Relaxed structures from a DFT study of the gas-phase reaction Ru(C2H5)Cp(CO) + Si(CH3)(OSiH3)3 → Ru(Si(OSiH3)3)(C2H5)(CH3)Cp(CO); second reactant: a molecular model of a methyl, surface modeled: a low-k organosilicate

They can include metastable forms and fragments. Learned potentials proposed many of the starting structures.

A free molecule (9 C, 22 H, 4 O, 1 Ru and 4 Si atoms, singlet), relaxed in ωB97X-D3(BJ):
40
pbc="F F F"
Ru 0.615 0.06 -0.896
C 1.413 -1.876 -1.455
H 0.933 -2.662 -0.855
H 2.469 -1.854 -1.148
C 1.305 -2.224 -2.937
H 1.882 -1.534 -3.573
H 0.264 -2.21 -3.298
H 1.699 -3.238 -3.126
C 1.431 -0.737 0.936
H 2.515 -0.745 0.75
H 1.295 -0.184 1.876
H 1.125 -1.776 1.109
C 0.193 1.899 -2.048
H -0.826 2.193 -2.297
C 0.894 2.276 -0.86
H 0.531 2.941 -0.079
C 2.197 1.681 -0.915
H 2.965 1.767 -0.148
C 2.295 0.941 -2.119
H 3.157 0.357 -2.439
C 1.052 1.064 -2.825
H 0.814 0.624 -3.792
C -0.918 -0.904 -1.231
O -1.867 -1.494 -1.499
Si -1.42 -2.133 2.182
H -0.462 -2.372 3.291
H -1.029 -2.962 1.014
H -2.785 -2.517 2.618
O -1.444 -0.546 1.792
Si -0.77 0.653 0.892
O -2.075 1.448 0.263
Si -3.669 1.333 0.639
H -4.396 2.321 -0.197
H -3.904 1.642 2.074
H -4.185 -0.029 0.345
O -0.121 1.702 1.984
Si -0.27 1.753 3.618
H -1.693 1.866 4.026
H 0.476 2.944 4.097
H 0.316 0.532 4.232
